Relaxed point defects in MgCdTe2 (P-4m2)

Each is one defect in a periodic cell, named by the atoms that it adds and removes. Nearby atoms may have rearranged, and its site needn't be the most stable one. Unless it was free, the lattice is the bulk crystal's, which may come from another functional.

One interstitial Pd atom (Cd16Mg16PdTe32), relaxed in r2SCAN+rVV10 with the lattice free:
65
Lattice="-9.1771 -9.1863 -0.012 -9.1771 9.1863 0.012 0 27.5421 -12.8965" pbc="T T T"
Mg -9.149 22.926 -12.896
Mg -4.612 22.926 -12.896
Mg -9.198 27.544 -12.886
Mg -4.563 27.544 -12.886
Pd -6.88 21.455 -12.295
Te -9.17 16.05 -11.352
Te -9.294 20.605 -11.317
Te -4.467 20.605 -11.317
Te -13.757 20.656 -11.319
Te -13.768 25.237 -11.34
Te -9.178 25.241 -11.333
Te -4.583 25.241 -11.333
Te -9.181 29.842 -11.307
Cd -11.465 16.084 -9.712
Cd -6.88 16.063 -9.696
Cd -16.058 20.645 -9.679
Cd -6.88 20.666 -9.679
Cd -6.88 25.223 -9.691
Cd -11.473 25.27 -9.7
Cd -11.548 20.7 -9.563
Cd -2.212 20.7 -9.563
Te -6.88 18.366 -8.052
Te -11.466 13.826 -7.998
Te -6.88 13.765 -8.047
Te -16.058 18.34 -8.043
Te -11.471 18.349 -8.016
Te -2.29 18.349 -8.016
Te -11.472 23.013 -7.986
Te -6.88 22.951 -8.012
Mg -9.165 9.157 -6.461
Mg -9.165 18.372 -6.454
Mg -4.595 18.372 -6.454
Mg -9.162 4.59 -6.447
Mg -13.776 13.776 -6.435
Mg -9.154 13.779 -6.442
Mg -4.606 13.779 -6.442
Mg -13.773 18.343 -6.449
Te -9.175 2.286 -4.886
Te -13.772 6.892 -4.881
Te -9.169 6.878 -4.864
Te -4.592 6.878 -4.864
Te -13.763 11.472 -4.874
Te -9.186 11.463 -4.901
Te -4.575 11.463 -4.901
Te -9.166 16.078 -4.869
Cd -6.88 11.469 -3.271
Cd -11.474 2.291 -3.235
Cd -6.88 2.314 -3.237
Cd -11.475 6.869 -3.229
Cd -6.88 6.896 -3.202
Cd -2.286 6.869 -3.229
Cd -16.058 7.005 -3.233
Cd -11.464 11.477 -3.223
Te -16.058 4.598 -1.67
Te -11.464 -0.016 -1.604
Te -11.49 4.579 -1.581
Te -6.88 4.591 -1.568
Te -2.271 4.579 -1.581
Te -11.474 9.171 -1.592
Te -6.88 9.205 -1.574
Te -6.88 0.044 -1.544
Mg -13.754 -0.005 -0.019
Mg -9.192 4.584 -0.007
Mg -4.569 4.584 -0.007
Mg -9.184 9.181 -0.007
